Relaxed structures from a DFT study of these cases:
- MoO2Cl2 adsorbed on a full inhibitor layer of ethanethiol (bound by EtSH → C2H5S* + ½ H2; 5.9 per nm²) on bare Mo(110)
- the reaction MoO2Cl2 → MoO2Cl2* (between the inhibitors) at a full inhibitor layer of ethanethiol (bound by EtSH → C2H5S* + ½ H2; 5.9 per nm²) on bare Mo(110)
- the reaction MoO2Cl2 → MoO2Cl* + Cl* at a full inhibitor layer of ethanethiol (bound by EtSH → C2H5S* + ½ H2; 5.9 per nm²) on bare Mo(110)
- the reaction [C2H5S]* + MoO2Cl2 → Cl* + [C2H5S]MoO2Cl* at a full inhibitor layer of ethanethiol (bound by EtSH → C2H5S* + ½ H2; 5.9 per nm²) on bare Mo(110)
- MoO2Cl2 adsorbed on a full inhibitor layer of ethanethiol (bound by EtSH → C2H5S* + ½ H2; 5.9 per nm²), less one molecule per cell, on bare Mo(110)
- the reaction MoO2Cl2 → MoO2Cl* + Cl* at a full inhibitor layer of ethanethiol (bound by EtSH → C2H5S* + ½ H2; 5.9 per nm²), less one molecule per cell, on bare Mo(110)
- the reaction MoO2Cl2 → MoO2Cl2* (between the inhibitors) at a full inhibitor layer of ethanethiol (bound by EtSH → C2H5S* + ½ H2; 5.9 per nm²), less one molecule per cell, on bare Mo(110)

They can include metastable forms and reference structures, such as a clean host or a free molecule. Learned potentials proposed many of the starting structures, and made any amorphous part.

A slab (C16Cl2H40Mo89O2S8, net moment 0.8 μB), relaxed in r2SCAN+rVV10 with the first 44 atoms held:
157
Lattice="12.9631 0 0 -6.1003 11.8623 0 0 0 27.5" pbc="T T F"
Mo 6.482 0 6
Mo 9.15 0.539 6
Mo 11.819 1.078 6
Mo 1.525 1.618 6
Mo 4.194 2.157 6
Mo 6.863 2.696 6
Mo 9.532 3.235 6
Mo -0.762 3.774 6
Mo 1.906 4.314 6
Mo 4.575 4.853 6
Mo 7.244 5.392 6
Mo -3.05 5.931 6
Mo -0.381 6.47 6
Mo 2.288 7.01 6
Mo 4.957 7.549 6
Mo 7.625 8.088 6
Mo -2.669 8.627 6
Mo 0 9.166 6
Mo 2.669 9.706 6
Mo 5.338 10.245 6
Mo -4.957 10.784 6
Mo -2.288 11.323 6
Mo 0 0 8.223
Mo 2.669 0.539 8.223
Mo 5.338 1.078 8.223
Mo 8.007 1.618 8.223
Mo 10.676 2.157 8.223
Mo 0.381 2.696 8.223
Mo 3.05 3.235 8.223
Mo 5.719 3.774 8.223
Mo 8.388 4.314 8.223
Mo -1.906 4.853 8.223
Mo 0.763 5.392 8.223
Mo 3.431 5.931 8.223
Mo 6.1 6.47 8.223
Mo 8.769 7.01 8.223
Mo -1.525 7.549 8.223
Mo 1.144 8.088 8.223
Mo 3.813 8.627 8.223
Mo 6.482 9.166 8.223
Mo -3.813 9.706 8.223
Mo -1.144 10.245 8.223
Mo 1.525 10.784 8.223
Mo 4.194 11.323 8.223
Mo 6.483 0.005 10.44
Mo 9.133 0.555 10.434
Mo 11.845 1.06 10.433
Mo 4.169 2.17 10.433
Mo -0.789 3.792 10.424
Mo 4.577 4.838 10.445
Mo 7.226 5.402 10.448
Mo -0.361 6.452 10.433
Mo 7.65 8.073 10.422
Mo -0.022 9.177 10.439
Mo 2.694 9.684 10.432
Mo -2.273 11.301 10.424
Mo 1.515 1.617 10.451
Mo 6.894 2.693 10.467
Mo 9.517 3.218 10.452
Mo 1.917 4.326 10.508
Mo 9.907 5.913 10.491
Mo 2.293 7.033 10.451
Mo 4.934 7.547 10.501
Mo -2.655 8.629 10.464
Mo 5.347 10.246 10.46
Mo -4.962 10.784 10.45
Mo 2.668 0.504 12.545
Mo 4.179 11.352 12.549
Mo 5.285 1.076 12.559
Mo 10.661 2.167 12.57
Mo 0.306 2.736 12.6
Mo 5.655 3.762 12.564
Mo -1.863 4.906 12.595
Mo 0.707 5.372 12.611
Mo 6.136 6.497 12.619
Mo 8.786 7.016 12.637
Mo -1.528 7.531 12.647
Mo 1.165 8.087 12.567
Mo 6.548 9.169 12.577
Mo -3.804 9.688 12.62
Mo 1.535 10.757 12.555
Mo -1.107 10.258 12.702
Mo 12.957 0.008 12.771
Mo 7.931 1.562 12.753
Mo 2.96 3.157 12.764
Mo 8.363 4.325 12.78
Mo 3.466 5.919 12.763
Mo 3.889 8.688 12.772
S 1.455 1.544 14.333
S 5.469 10.385 14.341
S 6.554 0.061 14.358
S 9.29 2.788 14.398
S 4.276 4.353 14.41
S 2.499 7.405 14.4
S 7.627 5.929 14.501
S -2.254 8.944 14.464
H 0.309 5.931 15.592
H 1.694 4.852 15.696
H 3.706 0.656 15.821
H -0.366 9.364 15.829
H 2.905 11.464 15.875
H 9.453 5.981 16.018
H 8.619 7.546 15.952
H -1.256 2.79 16.065
H 6.365 3.296 16.088
H -1.87 4.438 16.065
C 8.479 6.471 16.059
C -1.403 9.174 16.116
C 6.941 0.121 16.184
C 1.756 1.51 16.166
C 9.561 2.917 16.224
C 4.554 4.436 16.235
C 1.219 5.719 16.162
C 2.138 6.921 16.153
H 1.864 10.088 16.19
C 5.67 10.399 16.178
H -3.644 11.343 16.225
H 5.535 8.263 16.329
H 6.748 10.462 16.325
C 2.826 0.484 16.45
H 7.108 1.175 16.407
H 2.049 2.527 16.431
H 5.038 5.401 16.395
H 4.939 2.328 16.466
C 10.952 3.446 16.502
H -1.256 7.056 16.494
C 2.051 11.128 16.468
H 5.196 11.316 16.533
H 9.422 1.908 16.616
H 8.773 3.565 16.61
H 3.098 6.739 16.636
H 1.672 7.796 16.609
H 4.01 9.104 16.65
H -1.838 10.067 16.564
H 0.808 1.266 16.65
C 5.432 3.281 16.657
H 3.582 4.43 16.728
H -0.056 11.647 16.708
C 5.091 9.147 16.793
C -1.534 7.971 17.02
H 0.93 5.462 17.185
C 7.707 6.152 17.319
H 7.483 5.088 17.415
H 6.771 6.71 17.36
H -2.552 7.875 17.393
O -4.526 9.271 17.391
H 3.122 0.522 17.502
H 2.311 11.166 17.53
H 11.119 3.511 17.58
H 5.659 3.345 17.724
H -0.873 8.09 17.883
H 5.304 9.121 17.865
H 8.293 6.46 18.188
O -5.569 11.561 18.77
Mo -4.657 10.122 18.876
Cl -2.532 10.498 19.713
Cl 7.447 8.703 20.472

A slab (C16Cl2H40Mo89O2S8), relaxed in r2SCAN+rVV10 with the first 44 atoms held:
157
Lattice="12.9631 0 0 -6.1003 11.8623 0 0 0 27.5" pbc="T T F"
Mo 6.482 0 6
Mo 9.15 0.539 6
Mo 11.819 1.078 6
Mo 1.525 1.618 6
Mo 4.194 2.157 6
Mo 6.863 2.696 6
Mo 9.532 3.235 6
Mo -0.762 3.774 6
Mo 1.906 4.314 6
Mo 4.575 4.853 6
Mo 7.244 5.392 6
Mo -3.05 5.931 6
Mo -0.381 6.47 6
Mo 2.288 7.01 6
Mo 4.957 7.549 6
Mo 7.625 8.088 6
Mo -2.669 8.627 6
Mo 0 9.166 6
Mo 2.669 9.706 6
Mo 5.338 10.245 6
Mo -4.957 10.784 6
Mo -2.288 11.323 6
Mo 0 0 8.223
Mo 2.669 0.539 8.223
Mo 5.338 1.078 8.223
Mo 8.007 1.618 8.223
Mo 10.676 2.157 8.223
Mo 0.381 2.696 8.223
Mo 3.05 3.235 8.223
Mo 5.719 3.774 8.223
Mo 8.388 4.314 8.223
Mo -1.906 4.853 8.223
Mo 0.763 5.392 8.223
Mo 3.431 5.931 8.223
Mo 6.1 6.47 8.223
Mo 8.769 7.01 8.223
Mo -1.525 7.549 8.223
Mo 1.144 8.088 8.223
Mo 3.813 8.627 8.223
Mo 6.482 9.166 8.223
Mo -3.813 9.706 8.223
Mo -1.144 10.245 8.223
Mo 1.525 10.784 8.223
Mo 4.194 11.323 8.223
Mo 9.141 0.537 10.446
Mo 11.835 1.064 10.428
Mo 1.526 1.618 10.449
Mo 4.167 2.169 10.435
Mo 6.884 2.667 10.415
Mo 9.529 3.234 10.449
Mo -0.764 3.788 10.444
Mo 4.561 4.833 10.447
Mo 7.221 5.417 10.43
Mo 7.627 8.075 10.421
Mo -2.695 8.644 10.432
Mo 2.673 9.681 10.437
Mo 5.358 10.256 10.434
Mo -4.977 10.791 10.443
Mo -2.275 11.303 10.429
Mo 6.491 0.008 10.453
Mo 1.904 4.333 10.518
Mo 9.916 5.92 10.475
Mo -0.368 6.478 10.5
Mo 2.271 7.014 10.5
Mo 4.93 7.537 10.453
Mo 0.01 9.177 10.453
Mo 8.285 4.245 12.534
Mo -1.527 7.577 12.502
Mo 2.66 0.504 12.567
Mo 5.327 1.091 12.554
Mo 10.688 2.145 12.556
Mo 0.322 2.672 12.594
Mo 5.695 3.757 12.565
Mo 6.158 6.496 12.626
Mo 3.894 8.694 12.552
Mo 6.539 9.153 12.604
Mo -3.775 9.649 12.611
Mo 1.542 10.788 12.597
Mo 4.203 11.315 12.605
Mo 2.96 3.147 12.742
Mo -1.137 10.272 12.667
Mo 6.866 11.844 12.677
Mo 8.012 1.615 12.761
Mo -1.96 4.811 12.756
Mo 0.687 5.357 12.768
Mo 3.48 5.881 12.755
Mo 8.74 6.955 12.751
Mo 1.159 8.178 12.89
O -2.552 6.438 13.937
S 9.465 3.197 14.342
S 6.667 0.233 14.37
S 1.655 1.7 14.423
S 4.307 4.332 14.394
S 3.018 7.553 14.398
S 5.654 10.528 14.439
S -2.327 9.301 14.588
S 7.416 6.281 14.735
Mo -0.78 6.986 14.891
O 0.404 8.284 14.976
Cl 0.705 5.146 15.272
H 6.96 8.459 15.695
H -2.133 11.421 15.68
H 12.438 0.387 15.939
H 8.659 7.98 15.88
C 7.626 7.644 15.981
H -5.525 10.863 15.967
C 6.392 11.166 16.029
H 2.874 11.324 15.979
H 3.322 1.858 16.11
C 2.268 2.139 16.145
H 6.552 3.661 16.069
H 4.613 7.647 16.138
C 3.583 8.008 16.091
H 3.613 9.097 16.063
C -2.438 10.443 16.058
C 7.02 0.313 16.195
H -1.275 3.066 16.232
H 2.183 3.222 16.165
C 9.563 3.387 16.183
C 4.623 4.572 16.196
H 9.593 4.465 16.345
H 4.998 5.593 16.258
H 1.599 10.141 16.279
H -3.503 10.483 16.294
H 7.356 1.332 16.382
C 1.956 11.138 16.545
H 10.725 1.61 16.555
H 5.283 2.557 16.619
H 8.632 2.985 16.583
H 6.068 0.153 16.703
C 10.787 2.688 16.722
C 5.653 3.581 16.683
H 3.668 4.503 16.714
Cl -1.862 6.434 16.982
H -0.583 9.796 16.961
H 1.699 7.887 17.141
H 2.636 6.401 17.198
C 2.71 7.487 17.211
C -1.623 9.967 17.241
H 1.631 0.435 17.332
C 1.547 1.521 17.319
H 0.491 1.794 17.332
C 5.717 10.659 17.283
H 4.669 10.955 17.321
C 7.374 7.128 17.385
H 5.771 9.573 17.36
H 6.337 6.812 17.53
H 8.026 6.281 17.606
H -2.011 9.028 17.633
H 2.183 11.162 17.615
H 5.917 3.792 17.723
H 10.879 2.875 17.795
H -1.651 10.716 18.039
H 7.591 7.911 18.118
H 1.994 1.9 18.243
H 3.14 7.791 18.17
H 6.213 11.082 18.163

A slab (C16Cl2H40Mo89O2S8), relaxed in r2SCAN+rVV10 with the first 44 atoms held:
157
Lattice="12.9631 0 0 -6.1003 11.8623 0 0 0 27.5" pbc="T T F"
Mo 6.482 0 6
Mo 9.15 0.539 6
Mo 11.819 1.078 6
Mo 1.525 1.618 6
Mo 4.194 2.157 6
Mo 6.863 2.696 6
Mo 9.532 3.235 6
Mo -0.762 3.774 6
Mo 1.906 4.314 6
Mo 4.575 4.853 6
Mo 7.244 5.392 6
Mo -3.05 5.931 6
Mo -0.381 6.47 6
Mo 2.288 7.01 6
Mo 4.957 7.549 6
Mo 7.625 8.088 6
Mo -2.669 8.627 6
Mo 0 9.166 6
Mo 2.669 9.706 6
Mo 5.338 10.245 6
Mo -4.957 10.784 6
Mo -2.288 11.323 6
Mo 0 0 8.223
Mo 2.669 0.539 8.223
Mo 5.338 1.078 8.223
Mo 8.007 1.618 8.223
Mo 10.676 2.157 8.223
Mo 0.381 2.696 8.223
Mo 3.05 3.235 8.223
Mo 5.719 3.774 8.223
Mo 8.388 4.314 8.223
Mo -1.906 4.853 8.223
Mo 0.763 5.392 8.223
Mo 3.431 5.931 8.223
Mo 6.1 6.47 8.223
Mo 8.769 7.01 8.223
Mo -1.525 7.549 8.223
Mo 1.144 8.088 8.223
Mo 3.813 8.627 8.223
Mo 6.482 9.166 8.223
Mo -3.813 9.706 8.223
Mo -1.144 10.245 8.223
Mo 1.525 10.784 8.223
Mo 4.194 11.323 8.223
Mo 11.836 1.057 10.423
Mo 4.183 2.162 10.437
Mo 6.888 2.67 10.419
Mo -0.781 3.782 10.429
Mo 4.569 4.833 10.439
Mo 7.228 5.424 10.436
Mo 7.609 8.073 10.424
Mo -2.685 8.635 10.438
Mo 0.003 9.166 10.449
Mo 5.347 10.255 10.441
Mo -2.276 11.321 10.438
Mo 6.482 0.003 10.472
Mo 9.136 0.539 10.455
Mo 1.526 1.621 10.453
Mo 9.539 3.241 10.458
Mo 1.925 4.319 10.496
Mo 9.896 5.918 10.463
Mo -0.347 6.452 10.464
Mo 2.287 7.033 10.467
Mo 4.926 7.536 10.464
Mo 2.661 9.68 10.457
Mo -4.966 10.778 10.465
Mo 8.319 4.266 12.518
Mo -1.54 7.509 12.463
Mo 2.663 0.544 12.573
Mo 5.359 1.095 12.574
Mo 10.686 2.147 12.56
Mo 0.319 2.673 12.561
Mo 5.691 3.766 12.557
Mo 0.743 5.392 12.587
Mo 6.162 6.479 12.639
Mo 3.892 8.686 12.584
Mo 6.493 9.163 12.615
Mo -3.845 9.664 12.614
Mo 1.546 10.791 12.621
Mo 4.188 11.332 12.613
Mo 2.991 3.149 12.74
Mo -1.181 10.263 12.695
Mo 6.862 11.854 12.666
Mo 8.023 1.639 12.78
Mo 3.432 5.886 12.751
Mo 8.736 7.01 12.771
Mo -1.914 4.812 12.872
Mo 1.07 8.233 12.955
O -2.544 6.544 13.967
S 9.467 3.236 14.345
S 6.739 0.273 14.413
S 1.627 1.822 14.433
S 4.329 4.368 14.391
S 2.917 7.528 14.374
S 5.658 10.562 14.445
S -2.621 10.063 14.686
S 7.398 6.317 14.756
Cl -0.234 5.008 14.868
Mo -1.353 8.114 14.856
O 0.369 8.432 15.021
H 4.09 0.235 15.719
H 6.47 8.322 15.717
H 8.238 8.302 15.835
H 6.555 3.377 15.872
H 12.612 0.297 16.011
H 1.945 3.605 15.959
C 7.333 7.71 15.981
H 2.756 10.936 15.973
C 2.06 2.534 16.122
H 7.394 10.617 16.073
C 6.405 11.078 16.079
C -2.646 11.282 16.074
H -3.672 11.642 16.104
C 7.128 0.319 16.24
H 11.369 2.184 16.178
H 3.114 2.294 16.247
C 9.647 3.447 16.177
C 4.752 4.484 16.184
C 3.162 7.624 16.192
H 10.157 4.406 16.298
H 5.244 5.452 16.266
H 4.199 7.309 16.333
H 7.637 1.269 16.409
H 3.092 8.686 16.426
H 5.218 2.391 16.461
H 1.304 10.06 16.455
H 9.887 1.342 16.609
C 5.698 3.366 16.55
H 8.638 3.533 16.581
H 2.1 5.778 16.58
C 1.866 10.983 16.608
C 10.431 2.281 16.728
H 6.172 0.333 16.763
H 3.83 4.484 16.763
Cl -2.188 7.243 16.943
C 2.176 6.789 16.982
H 1.178 7.222 16.955
H 0.178 2.33 17.161
C 1.226 2.071 17.294
H 5.438 9.576 17.304
H -1.193 10.26 17.313
C 5.581 10.658 17.275
H 4.601 11.132 17.266
C 7.265 7.18 17.401
C -2.192 10.695 17.389
H 1.304 0.997 17.469
H 6.052 3.489 17.578
H 8.088 6.49 17.593
H 6.322 6.665 17.602
H -2.858 9.902 17.728
H 2.179 11.041 17.655
H 10.654 2.429 17.788
H 2.506 6.723 18.023
H 7.353 8.004 18.115
H -2.168 11.485 18.146
H 1.575 2.579 18.198
H 6.088 10.953 18.199
